Relaxed structures from a DFT study of these cases:
- MoO2Cl2 adsorbed on a full inhibitor layer of benzenethiol (bound by PhSH → C6H5S* + ½ H2; 2.8 per nm²) on bare TiN(100)
- the reaction MoO2Cl2 → MoO2Cl* + Cl* at a full inhibitor layer of benzenethiol (bound by PhSH → C6H5S* + ½ H2; 2.8 per nm²) on bare TiN(100)
- MoO2Cl2 adsorbed on a full inhibitor layer of benzenethiol (bound by PhSH → C6H5S* + ½ H2; 2.8 per nm²), less one molecule per cell, on bare TiN(100)

They can include metastable forms and reference structures, such as a clean host or a free molecule. Learned potentials proposed many of the starting structures, and made any amorphous part.

A slab (C30Cl2H25MoN80O2S5Ti80), relaxed in r2SCAN+rVV10 with the first 80 atoms held:
225
Lattice="13.3585 0 0 0 13.3585 0 0 0 27.5" pbc="T T F"
N 0 0 6
N 6.679 0 6
Ti 4.676 0.668 6
Ti 11.355 0.668 6
N 2.672 1.336 6
N 9.351 1.336 6
Ti 0.668 2.004 6
Ti 7.347 2.004 6
N 5.343 2.672 6
N 12.023 2.672 6
Ti 3.34 3.34 6
Ti 10.019 3.34 6
N 1.336 4.008 6
N 8.015 4.008 6
Ti 6.011 4.676 6
Ti 12.691 4.676 6
N 4.008 5.343 6
N 10.687 5.343 6
Ti 2.004 6.011 6
Ti 8.683 6.011 6
N 0 6.679 6
N 6.679 6.679 6
Ti 4.676 7.347 6
Ti 11.355 7.347 6
N 2.672 8.015 6
N 9.351 8.015 6
Ti 0.668 8.683 6
Ti 7.347 8.683 6
N 5.343 9.351 6
N 12.023 9.351 6
Ti 3.34 10.019 6
Ti 10.019 10.019 6
N 1.336 10.687 6
N 8.015 10.687 6
Ti 6.011 11.355 6
Ti 12.691 11.355 6
N 4.008 12.023 6
N 10.687 12.023 6
Ti 2.004 12.691 6
Ti 8.683 12.691 6
Ti 0 0 8.112
Ti 6.679 0 8.112
N 4.676 0.668 8.112
N 11.355 0.668 8.112
Ti 2.672 1.336 8.112
Ti 9.351 1.336 8.112
N 0.668 2.004 8.112
N 7.347 2.004 8.112
Ti 5.343 2.672 8.112
Ti 12.023 2.672 8.112
N 3.34 3.34 8.112
N 10.019 3.34 8.112
Ti 1.336 4.008 8.112
Ti 8.015 4.008 8.112
N 6.011 4.676 8.112
N 12.691 4.676 8.112
Ti 4.008 5.343 8.112
Ti 10.687 5.343 8.112
N 2.004 6.011 8.112
N 8.683 6.011 8.112
Ti 0 6.679 8.112
Ti 6.679 6.679 8.112
N 4.676 7.347 8.112
N 11.355 7.347 8.112
Ti 2.672 8.015 8.112
Ti 9.351 8.015 8.112
N 0.668 8.683 8.112
N 7.347 8.683 8.112
Ti 5.343 9.351 8.112
Ti 12.023 9.351 8.112
N 3.34 10.019 8.112
N 10.019 10.019 8.112
Ti 1.336 10.687 8.112
Ti 8.015 10.687 8.112
N 6.011 11.355 8.112
N 12.691 11.355 8.112
Ti 4.008 12.023 8.112
Ti 10.687 12.023 8.112
N 2.004 12.691 8.112
N 8.683 12.691 8.112
Ti 4.674 0.625 10.223
Ti 11.348 0.667 10.223
N 2.663 1.344 10.246
Ti 0.625 2.02 10.228
Ti 7.34 1.98 10.223
N 5.332 2.661 10.247
Ti 10.048 3.342 10.248
Ti 3.326 3.375 10.228
N 1.342 4.004 10.248
N 8.02 3.995 10.247
Ti 6.017 4.679 10.195
Ti 1.985 6.006 10.211
Ti 8.666 6.023 10.216
N 0.004 6.69 10.237
Ti 4.672 7.328 10.211
Ti 11.361 7.338 10.219
N 2.675 8.025 10.245
Ti 0.667 8.684 10.224
Ti 7.371 8.667 10.227
N 5.35 9.346 10.24
N 12.026 9.353 10.245
Ti 10.025 10.014 10.241
Ti 3.347 10.063 10.217
N 1.339 10.687 10.249
Ti 5.995 11.371 10.211
Ti 12.697 11.361 10.221
Ti 2.005 12.681 10.225
Ti 8.675 12.681 10.249
N 13.353 0.005 10.273
N 9.347 1.336 10.251
N 12.02 2.685 10.272
N 4.008 5.348 10.261
N 10.691 5.341 10.276
N 6.674 6.679 10.252
N 9.357 8.013 10.274
N 8.015 10.68 10.256
N 4 12.024 10.286
N 10.684 12.019 10.262
N 6.676 13.352 10.253
Ti 12.719 4.689 10.374
Ti 2.66 1.343 12.221
Ti 5.34 2.672 12.245
N 6.027 4.616 12.207
Ti 2.671 8.036 12.239
Ti 5.367 9.35 12.234
N 6.016 11.294 12.224
N 4.629 0.69 12.311
N 11.327 0.698 12.261
Ti 9.333 1.329 12.253
Ti 7.997 3.974 12.271
Ti 4.047 5.366 12.343
Ti 10.608 5.384 12.302
N 2.044 6.049 12.302
N 8.639 5.976 12.283
Ti 6.652 6.663 12.335
N 4.653 7.4 12.263
N 11.376 7.358 12.254
N 0.678 8.708 12.334
Ti 12.035 9.369 12.263
N 3.383 9.995 12.291
Ti 8.035 10.68 12.275
N 12.724 11.317 12.273
N 1.991 12.742 12.275
Ti 13.293 13.328 12.329
Ti 6.64 13.351 12.346
N 0.666 1.995 12.358
N 7.327 1.985 12.376
N 3.373 3.339 12.354
N 9.994 3.351 12.377
Ti 1.374 4.012 12.424
N 12.702 4.7 12.395
Ti 9.329 8.006 12.422
N 7.348 8.664 12.369
N 10.016 10.017 12.384
Ti 1.361 10.722 12.359
Ti 10.681 12.017 12.39
N 8.671 12.685 12.386
Ti 12.036 2.663 12.451
Ti 13.344 6.714 12.546
Ti 4.001 12.006 12.615
O 1.406 4.106 14.39
O 13.273 6.691 14.377
Mo 13.102 4.785 14.495
S 5.344 6.038 14.523
H 1.587 8.58 14.486
H 11.141 9.693 14.51
S 2.223 11.445 14.586
S 11.573 12.646 14.611
S 5.587 12.696 14.565
Cl 9.665 7.292 14.69
H 1.032 1.607 14.84
H 8.105 5.222 14.865
H 5.117 9.811 14.937
S 11.716 2.81 14.965
C 7.462 4.379 15.109
C 6.066 4.54 15.079
C 6.599 11.369 15.139
C 2.268 8.766 15.312
C 11.832 9.946 15.314
C 6.127 10.056 15.265
C 5.243 3.487 15.5
H 4.164 3.614 15.483
H 8.289 12.669 15.458
H 9.094 3.095 15.648
C 8.015 3.194 15.599
C 2.647 10.08 15.617
C 12.11 11.289 15.596
C 7.889 11.671 15.599
C 0.692 1.57 15.867
H 2.265 6.714 15.923
C 6.884 9.102 15.935
C 5.811 2.322 16
H 12.031 7.909 15.951
H 6.495 8.097 16.04
C 7.194 2.17 16.051
C 12.785 2.053 16.186
C 2.6 7.717 16.161
C 12.259 8.94 16.178
C 8.634 10.714 16.276
H 5.169 1.526 16.354
H 7.622 1.259 16.451
C 8.121 9.437 16.47
H 2.5 0.695 16.599
H 9.616 10.972 16.652
Cl 13.033 5.236 16.82
C 3.335 10.326 16.809
C 12.81 11.598 16.767
C 1.522 1.084 16.866
H 8.7 8.698 17.006
H 13.011 12.634 17.002
H 3.62 11.343 17.058
C 3.31 7.968 17.329
C 12.968 9.258 17.328
C 12.336 2.016 17.504
C 13.234 10.592 17.622
H 11.351 2.393 17.748
C 3.663 9.275 17.653
H 3.568 7.152 17.992
H 13.304 8.465 17.985
C 1.091 1.074 18.189
C 13.173 1.528 18.501
H 0.419 10.856 18.523
H 4.208 9.478 18.568
H 1.743 0.699 18.969
H 12.826 1.512 19.527

A slab (C24Cl2H20MoN80O2S4Ti80), relaxed in r2SCAN+rVV10 with the first 80 atoms held:
213
Lattice="13.3585 0 0 0 13.3585 0 0 0 25" pbc="T T F"
N 0 0 6
N 6.679 0 6
Ti 4.676 0.668 6
Ti 11.355 0.668 6
N 2.672 1.336 6
N 9.351 1.336 6
Ti 0.668 2.004 6
Ti 7.347 2.004 6
N 5.343 2.672 6
N 12.023 2.672 6
Ti 3.34 3.34 6
Ti 10.019 3.34 6
N 1.336 4.008 6
N 8.015 4.008 6
Ti 6.011 4.676 6
Ti 12.691 4.676 6
N 4.008 5.343 6
N 10.687 5.343 6
Ti 2.004 6.011 6
Ti 8.683 6.011 6
N 0 6.679 6
N 6.679 6.679 6
Ti 4.676 7.347 6
Ti 11.355 7.347 6
N 2.672 8.015 6
N 9.351 8.015 6
Ti 0.668 8.683 6
Ti 7.347 8.683 6
N 5.343 9.351 6
N 12.023 9.351 6
Ti 3.34 10.019 6
Ti 10.019 10.019 6
N 1.336 10.687 6
N 8.015 10.687 6
Ti 6.011 11.355 6
Ti 12.691 11.355 6
N 4.008 12.023 6
N 10.687 12.023 6
Ti 2.004 12.691 6
Ti 8.683 12.691 6
Ti 0 0 8.112
Ti 6.679 0 8.112
N 4.676 0.668 8.112
N 11.355 0.668 8.112
Ti 2.672 1.336 8.112
Ti 9.351 1.336 8.112
N 0.668 2.004 8.112
N 7.347 2.004 8.112
Ti 5.343 2.672 8.112
Ti 12.023 2.672 8.112
N 3.34 3.34 8.112
N 10.019 3.34 8.112
Ti 1.336 4.008 8.112
Ti 8.015 4.008 8.112
N 6.011 4.676 8.112
N 12.691 4.676 8.112
Ti 4.008 5.343 8.112
Ti 10.687 5.343 8.112
N 2.004 6.011 8.112
N 8.683 6.011 8.112
Ti 0 6.679 8.112
Ti 6.679 6.679 8.112
N 4.676 7.347 8.112
N 11.355 7.347 8.112
Ti 2.672 8.015 8.112
Ti 9.351 8.015 8.112
N 0.668 8.683 8.112
N 7.347 8.683 8.112
Ti 5.343 9.351 8.112
Ti 12.023 9.351 8.112
N 3.34 10.019 8.112
N 10.019 10.019 8.112
Ti 1.336 10.687 8.112
Ti 8.015 10.687 8.112
N 6.011 11.355 8.112
N 12.691 11.355 8.112
Ti 4.008 12.023 8.112
Ti 10.687 12.023 8.112
N 2.004 12.691 8.112
N 8.683 12.691 8.112
Ti 11.349 0.634 10.228
Ti 4.679 0.672 10.238
N 2.664 1.328 10.248
Ti 0.652 1.996 10.226
Ti 7.334 2.002 10.242
N 12.016 2.663 10.247
Ti 3.348 3.353 10.204
Ti 10.027 3.352 10.229
N 8.017 4.002 10.243
Ti 6.008 4.674 10.214
Ti 12.666 4.679 10.223
Ti 2.019 6.003 10.238
Ti 8.706 5.99 10.221
N 0.01 6.685 10.248
N 6.689 6.679 10.236
Ti 4.673 7.332 10.229
Ti 11.357 7.346 10.224
N 9.356 8.021 10.245
Ti 0.66 8.722 10.221
Ti 7.354 8.692 10.214
N 5.341 9.345 10.241
N 12.025 9.345 10.243
Ti 3.341 10.031 10.248
Ti 10.058 10.044 10.207
N 8.023 10.687 10.237
Ti 6.006 11.362 10.198
N 10.68 12.027 10.245
Ti 1.98 12.656 10.237
Ti 8.676 12.688 10.244
N 6.676 0.003 10.265
N 9.344 1.336 10.256
N 5.34 2.675 10.262
N 1.327 4.005 10.251
N 4.012 5.341 10.254
N 10.69 5.348 10.257
N 2.669 8.018 10.256
N 1.336 10.685 10.271
N 4.004 12.029 10.27
N 13.355 13.355 10.27
Ti 12.689 11.355 10.387
Ti 2.665 1.336 12.238
N 3.283 3.317 12.236
Ti 0.007 6.667 12.24
Ti 6.687 6.69 12.223
Ti 9.346 8.006 12.239
N 6.033 11.308 12.183
N 4.647 0.717 12.335
N 11.337 0.685 12.312
Ti 9.318 1.327 12.291
N 0.665 2.023 12.332
Ti 5.327 2.713 12.343
Ti 11.999 2.696 12.251
N 10.013 3.338 12.303
Ti 1.339 4.008 12.264
Ti 8.045 4.003 12.275
N 6.07 4.705 12.261
N 12.703 4.669 12.338
Ti 4.026 5.328 12.349
N 8.676 6.023 12.339
N 11.358 7.336 12.312
Ti 2.693 7.993 12.255
N 0.689 8.662 12.334
N 7.357 8.679 12.317
Ti 5.365 9.33 12.273
N 3.378 10.005 12.346
N 9.99 10.007 12.288
Ti 8.012 10.677 12.267
Ti 4.046 12.038 12.346
Ti 6.63 0.012 12.356
Ti 13.357 0.039 12.424
N 7.321 2.005 12.362
Ti 10.697 5.384 12.443
N 2.01 6.008 12.386
N 4.686 7.336 12.387
N 12.677 11.353 12.378
N 2.023 12.697 12.351
N 8.653 12.698 12.36
Ti 12.027 9.341 12.473
Ti 1.366 10.663 12.471
Ti 10.653 12.038 12.555
O 11.964 9.363 14.378
O 10.71 11.995 14.385
S 4.725 4.139 14.54
Mo 12.451 11.152 14.475
S 5.547 12.521 14.627
Cl 13.338 0.187 14.822
H 2.044 5.174 14.846
S 10.796 5.669 14.883
H 4.533 9.84 14.917
S 1.529 10.777 14.946
C 6.361 10.983 14.888
C 5.615 9.788 14.971
C 7.762 10.895 15
H 8.377 11.788 14.971
C 10.049 4.093 15.119
C 8.822 1.56 15.193
C 10.21 1.67 15.224
H 6.962 2.653 15.243
C 8.043 2.723 15.196
C 10.817 2.925 15.191
H 11.901 2.995 15.215
C 8.642 3.974 15.152
H 8.033 4.873 15.187
H 0.089 8.187 15.233
H 8.346 0.59 15.263
H 10.816 0.774 15.279
C 3.282 3.466 15.286
C 2.078 4.183 15.288
C 6.243 8.575 15.269
C 8.382 9.67 15.278
H 5.63 7.686 15.395
C 7.625 8.511 15.432
H 9.461 9.652 15.408
H 8.115 7.576 15.685
H 4.26 1.655 15.921
C 3.338 2.227 15.934
C 0.977 8.18 15.853
C 1.806 9.302 15.897
C 0.974 3.692 15.984
H 0.06 4.277 16.003
C 2.233 1.751 16.624
C 1.053 2.488 16.666
H 0.556 6.264 16.688
C 1.238 7.105 16.69
C 2.876 9.337 16.795
Cl 12.084 11.025 16.828
H 3.477 10.235 16.875
H 2.288 0.79 17.122
H 0.196 2.108 17.209
C 2.332 7.114 17.547
C 3.148 8.237 17.599
H 2.528 6.264 18.189
H 3.985 8.276 18.287

A slab (C24Cl2H20MoN80O2S4Ti80), relaxed in r2SCAN+rVV10 with the first 80 atoms held:
213
Lattice="13.3585 0 0 0 13.3585 0 0 0 25" pbc="T T F"
N 0 0 6
N 6.679 0 6
Ti 4.676 0.668 6
Ti 11.355 0.668 6
N 2.672 1.336 6
N 9.351 1.336 6
Ti 0.668 2.004 6
Ti 7.347 2.004 6
N 5.343 2.672 6
N 12.023 2.672 6
Ti 3.34 3.34 6
Ti 10.019 3.34 6
N 1.336 4.008 6
N 8.015 4.008 6
Ti 6.011 4.676 6
Ti 12.691 4.676 6
N 4.008 5.343 6
N 10.687 5.343 6
Ti 2.004 6.011 6
Ti 8.683 6.011 6
N 0 6.679 6
N 6.679 6.679 6
Ti 4.676 7.347 6
Ti 11.355 7.347 6
N 2.672 8.015 6
N 9.351 8.015 6
Ti 0.668 8.683 6
Ti 7.347 8.683 6
N 5.343 9.351 6
N 12.023 9.351 6
Ti 3.34 10.019 6
Ti 10.019 10.019 6
N 1.336 10.687 6
N 8.015 10.687 6
Ti 6.011 11.355 6
Ti 12.691 11.355 6
N 4.008 12.023 6
N 10.687 12.023 6
Ti 2.004 12.691 6
Ti 8.683 12.691 6
Ti 0 0 8.112
Ti 6.679 0 8.112
N 4.676 0.668 8.112
N 11.355 0.668 8.112
Ti 2.672 1.336 8.112
Ti 9.351 1.336 8.112
N 0.668 2.004 8.112
N 7.347 2.004 8.112
Ti 5.343 2.672 8.112
Ti 12.023 2.672 8.112
N 3.34 3.34 8.112
N 10.019 3.34 8.112
Ti 1.336 4.008 8.112
Ti 8.015 4.008 8.112
N 6.011 4.676 8.112
N 12.691 4.676 8.112
Ti 4.008 5.343 8.112
Ti 10.687 5.343 8.112
N 2.004 6.011 8.112
N 8.683 6.011 8.112
Ti 0 6.679 8.112
Ti 6.679 6.679 8.112
N 4.676 7.347 8.112
N 11.355 7.347 8.112
Ti 2.672 8.015 8.112
Ti 9.351 8.015 8.112
N 0.668 8.683 8.112
N 7.347 8.683 8.112
Ti 5.343 9.351 8.112
Ti 12.023 9.351 8.112
N 3.34 10.019 8.112
N 10.019 10.019 8.112
Ti 1.336 10.687 8.112
Ti 8.015 10.687 8.112
N 6.011 11.355 8.112
N 12.691 11.355 8.112
Ti 4.008 12.023 8.112
Ti 10.687 12.023 8.112
N 2.004 12.691 8.112
N 8.683 12.691 8.112
Ti 11.35 0.633 10.227
Ti 4.679 0.671 10.239
N 2.664 1.328 10.247
Ti 0.651 1.994 10.227
Ti 7.334 2.002 10.242
N 12.015 2.663 10.247
Ti 3.348 3.354 10.206
Ti 10.027 3.353 10.23
N 1.327 4.005 10.25
N 8.016 4.002 10.244
Ti 6.007 4.674 10.215
Ti 12.666 4.68 10.223
Ti 2.018 6.003 10.24
Ti 8.705 5.991 10.222
N 0.009 6.685 10.248
N 6.689 6.679 10.237
Ti 4.674 7.332 10.23
Ti 11.356 7.346 10.226
N 9.357 8.021 10.246
Ti 0.66 8.722 10.222
Ti 7.355 8.691 10.215
N 5.341 9.345 10.242
N 12.025 9.346 10.244
Ti 3.339 10.032 10.249
Ti 10.058 10.044 10.207
N 8.023 10.687 10.237
Ti 6.006 11.363 10.198
N 10.68 12.027 10.246
Ti 1.979 12.656 10.237
Ti 8.677 12.687 10.244
N 6.677 0.003 10.265
N 9.345 1.337 10.256
N 5.34 2.675 10.262
N 4.011 5.342 10.255
N 10.69 5.349 10.258
N 2.669 8.018 10.256
N 1.336 10.686 10.271
N 4.003 12.029 10.27
N 13.355 13.355 10.27
Ti 12.689 11.356 10.386
Ti 2.664 1.336 12.237
N 3.284 3.316 12.237
Ti 0.006 6.668 12.241
Ti 6.686 6.691 12.225
Ti 9.347 8.006 12.24
N 6.033 11.308 12.183
N 4.647 0.717 12.334
N 11.337 0.686 12.312
Ti 9.318 1.329 12.289
N 0.665 2.023 12.333
Ti 5.327 2.714 12.342
Ti 12.001 2.695 12.25
N 10.013 3.338 12.304
Ti 1.339 4.008 12.264
Ti 8.044 4.004 12.276
N 6.069 4.704 12.263
N 12.703 4.669 12.337
N 8.676 6.023 12.338
N 11.358 7.337 12.313
Ti 2.693 7.993 12.255
N 0.689 8.662 12.334
N 7.357 8.679 12.317
Ti 5.365 9.331 12.274
N 3.377 10.005 12.346
N 9.991 10.007 12.288
Ti 8.012 10.676 12.265
Ti 4.047 12.039 12.347
Ti 6.631 0.01 12.356
Ti 13.356 0.038 12.425
N 7.321 2.005 12.36
Ti 4.026 5.328 12.352
Ti 10.697 5.381 12.443
N 2.01 6.009 12.386
N 4.686 7.336 12.387
N 12.677 11.353 12.377
N 2.024 12.698 12.351
N 8.653 12.699 12.359
Ti 12.027 9.343 12.479
Ti 1.367 10.666 12.471
Ti 10.652 12.039 12.553
O 11.965 9.362 14.38
O 10.713 11.995 14.384
S 4.722 4.141 14.544
Mo 12.455 11.154 14.476
S 5.546 12.519 14.629
Cl 13.337 0.188 14.823
H 2.033 5.156 14.815
S 10.793 5.657 14.882
H 4.535 9.835 14.917
S 1.532 10.779 14.947
C 6.361 10.981 14.887
C 5.617 9.785 14.969
C 7.763 10.895 14.998
H 8.376 11.789 14.969
C 10.041 4.084 15.123
C 8.805 1.555 15.205
C 10.193 1.661 15.235
H 6.949 2.655 15.245
C 8.03 2.72 15.202
C 10.804 2.914 15.198
H 11.888 2.979 15.22
C 8.634 3.969 15.152
H 8.028 4.871 15.182
H 0.095 8.189 15.215
H 8.324 0.587 15.278
H 10.796 0.763 15.294
C 3.28 3.465 15.288
C 2.07 4.171 15.271
C 6.247 8.572 15.265
C 8.385 9.67 15.271
H 5.635 7.683 15.392
C 7.63 8.509 15.425
H 9.464 9.654 15.399
H 8.121 7.575 15.675
C 0.983 8.175 15.833
C 1.811 9.297 15.887
H 4.268 1.671 15.958
C 3.342 2.235 15.954
C 0.964 3.681 15.963
H 0.046 4.26 15.966
C 2.233 1.757 16.639
H 0.564 6.252 16.649
C 1.046 2.486 16.661
C 1.245 7.092 16.659
C 2.881 9.325 16.786
Cl 12.087 11.025 16.829
H 3.479 10.223 16.876
H 2.291 0.804 17.151
H 0.189 2.106 17.202
C 2.341 7.093 17.515
C 3.155 8.217 17.579
H 2.539 6.236 18.147
H 3.991 8.249 18.267

A slab (C24Cl2H20MoN80O2S4Ti80), relaxed in r2SCAN+rVV10 with the first 80 atoms held:
213
Lattice="13.3585 0 0 0 13.3585 0 0 0 25" pbc="T T F"
N 0 0 6
N 6.679 0 6
Ti 4.676 0.668 6
Ti 11.355 0.668 6
N 2.672 1.336 6
N 9.351 1.336 6
Ti 0.668 2.004 6
Ti 7.347 2.004 6
N 5.343 2.672 6
N 12.023 2.672 6
Ti 3.34 3.34 6
Ti 10.019 3.34 6
N 1.336 4.008 6
N 8.015 4.008 6
Ti 6.011 4.676 6
Ti 12.691 4.676 6
N 4.008 5.343 6
N 10.687 5.343 6
Ti 2.004 6.011 6
Ti 8.683 6.011 6
N 0 6.679 6
N 6.679 6.679 6
Ti 4.676 7.347 6
Ti 11.355 7.347 6
N 2.672 8.015 6
N 9.351 8.015 6
Ti 0.668 8.683 6
Ti 7.347 8.683 6
N 5.343 9.351 6
N 12.023 9.351 6
Ti 3.34 10.019 6
Ti 10.019 10.019 6
N 1.336 10.687 6
N 8.015 10.687 6
Ti 6.011 11.355 6
Ti 12.691 11.355 6
N 4.008 12.023 6
N 10.687 12.023 6
Ti 2.004 12.691 6
Ti 8.683 12.691 6
Ti 0 0 8.112
Ti 6.679 0 8.112
N 4.676 0.668 8.112
N 11.355 0.668 8.112
Ti 2.672 1.336 8.112
Ti 9.351 1.336 8.112
N 0.668 2.004 8.112
N 7.347 2.004 8.112
Ti 5.343 2.672 8.112
Ti 12.023 2.672 8.112
N 3.34 3.34 8.112
N 10.019 3.34 8.112
Ti 1.336 4.008 8.112
Ti 8.015 4.008 8.112
N 6.011 4.676 8.112
N 12.691 4.676 8.112
Ti 4.008 5.343 8.112
Ti 10.687 5.343 8.112
N 2.004 6.011 8.112
N 8.683 6.011 8.112
Ti 0 6.679 8.112
Ti 6.679 6.679 8.112
N 4.676 7.347 8.112
N 11.355 7.347 8.112
Ti 2.672 8.015 8.112
Ti 9.351 8.015 8.112
N 0.668 8.683 8.112
N 7.347 8.683 8.112
Ti 5.343 9.351 8.112
Ti 12.023 9.351 8.112
N 3.34 10.019 8.112
N 10.019 10.019 8.112
Ti 1.336 10.687 8.112
Ti 8.015 10.687 8.112
N 6.011 11.355 8.112
N 12.691 11.355 8.112
Ti 4.008 12.023 8.112
Ti 10.687 12.023 8.112
N 2.004 12.691 8.112
N 8.683 12.691 8.112
Ti 11.349 0.634 10.228
Ti 4.678 0.671 10.238
N 2.663 1.328 10.247
Ti 0.652 1.997 10.226
Ti 7.334 2.002 10.242
N 12.015 2.663 10.247
Ti 3.346 3.355 10.205
Ti 10.026 3.352 10.23
N 1.326 4.006 10.249
N 8.016 4.002 10.243
Ti 6.007 4.674 10.215
Ti 12.666 4.68 10.223
Ti 2.018 6.003 10.238
Ti 8.705 5.99 10.222
N 0.009 6.685 10.247
N 6.689 6.679 10.236
Ti 4.673 7.332 10.229
Ti 11.356 7.346 10.225
N 9.356 8.021 10.245
Ti 0.66 8.723 10.221
Ti 7.354 8.692 10.214
N 5.341 9.345 10.241
N 12.025 9.345 10.243
Ti 3.34 10.033 10.248
Ti 10.058 10.045 10.207
N 8.023 10.687 10.237
Ti 6.006 11.362 10.198
N 10.68 12.027 10.246
Ti 1.979 12.656 10.236
Ti 8.676 12.688 10.245
N 6.676 0.003 10.265
N 9.344 1.337 10.256
N 5.34 2.675 10.262
N 4.011 5.342 10.254
N 10.69 5.349 10.257
N 2.669 8.018 10.256
N 1.336 10.686 10.27
N 4.003 12.029 10.27
N 13.355 13.355 10.27
Ti 12.689 11.355 10.387
Ti 2.664 1.337 12.237
N 3.284 3.317 12.239
Ti 0.006 6.669 12.238
Ti 6.686 6.691 12.223
Ti 9.346 8.005 12.239
N 6.033 11.308 12.182
N 4.646 0.717 12.335
N 11.336 0.686 12.312
Ti 9.317 1.328 12.292
N 0.664 2.023 12.333
Ti 5.325 2.713 12.341
Ti 11.999 2.696 12.25
N 10.012 3.338 12.305
Ti 1.339 4.008 12.266
Ti 8.044 4.004 12.277
N 6.068 4.704 12.263
N 12.702 4.67 12.338
N 8.675 6.023 12.338
N 11.357 7.337 12.312
Ti 2.694 7.994 12.254
N 0.689 8.663 12.334
N 7.357 8.679 12.318
Ti 5.364 9.331 12.273
N 3.377 10.006 12.347
N 9.99 10.008 12.289
Ti 8.012 10.676 12.267
Ti 4.045 12.04 12.346
N 2.023 12.699 12.35
Ti -0.001 0.041 12.425
Ti 6.631 0.011 12.355
N 7.32 2.005 12.359
Ti 4.027 5.329 12.351
Ti 10.698 5.383 12.442
N 2.01 6.011 12.383
N 4.686 7.336 12.387
N 12.677 11.353 12.377
N 8.653 12.698 12.36
Ti 12.027 9.342 12.473
Ti 1.366 10.663 12.471
Ti 10.652 12.04 12.558
O 11.968 9.363 14.379
O 10.709 11.996 14.388
S 4.719 4.149 14.549
Mo 12.45 11.152 14.476
S 5.544 12.523 14.628
Cl 13.335 0.191 14.824
H 2.039 5.187 14.783
S 10.788 5.663 14.884
H 4.53 9.841 14.917
S 1.528 10.785 14.946
C 6.358 10.984 14.889
C 5.613 9.789 14.971
C 7.76 10.897 15.001
H 8.374 11.789 14.972
C 8.632 3.97 15.144
C 10.038 4.088 15.118
C 8.809 1.555 15.189
C 10.198 1.665 15.225
H 6.951 2.649 15.23
C 8.031 2.719 15.188
C 10.805 2.919 15.192
H 11.889 2.987 15.217
C 2.061 4.206 15.246
H 8.023 4.869 15.178
H 0.107 8.187 15.246
H 8.331 0.586 15.262
H 10.803 0.768 15.284
C 3.267 3.492 15.289
C 6.24 8.576 15.269
C 8.379 9.671 15.279
H 5.627 7.687 15.394
C 7.622 8.512 15.434
H 9.458 9.654 15.41
H 8.112 7.578 15.686
C 0.94 3.732 15.925
H 0.027 4.318 15.904
C 0.994 8.19 15.866
C 1.814 9.318 15.906
H 4.231 1.7 15.998
C 3.309 2.271 15.972
C 2.187 1.811 16.648
C 1.004 2.545 16.639
H 0.591 6.273 16.712
C 1.263 7.12 16.71
C 2.884 9.366 16.804
Cl 12.085 11.025 16.829
H 3.476 10.27 16.88
H 2.231 0.865 17.175
H 0.135 2.177 17.171
C 2.359 7.143 17.565
C 3.165 8.273 17.614
H 2.562 6.296 18.21
H 4.002 8.321 18.301
